Relaxed structures: CuSn with Sb on 2 of 10 Sn sites

The cell and atoms relaxed within their starting symmetry. The learned potential PET-MAD chose the sites of any additives.

The crystal (Cu10Sb2Sn8), relaxed in r2SCAN:
{"group": "C2", "cell": {"a": 16.005, "b": 7.188, "c": 6.521, "beta": 90.66}, "sites": [["Cu", "4c", 0.0502, 0.0523, 0.6494], ["Cu", "4c", 0.0511, 0.5481, 0.1484], ["Cu", "4c", 0.1505, 0.551, 0.4489], ["Cu", "4c", 0.151, 0.0486, 0.9492], ["Cu", "4c", 0.2489, 0.5498, 0.7517], ["Sb", "4c", 0.1997, 0.3823, 0.1001], ["Sn", "2a", 0, 0.2139, 0], ["Sn", "2b", 0, 0.3853, 0.5], ["Sn", "4c", 0.0971, 0.7175, 0.7956], ["Sn", "4c", 0.0996, 0.884, 0.3], ["Sn", "4c", 0.1993, 0.2167, 0.597]]}
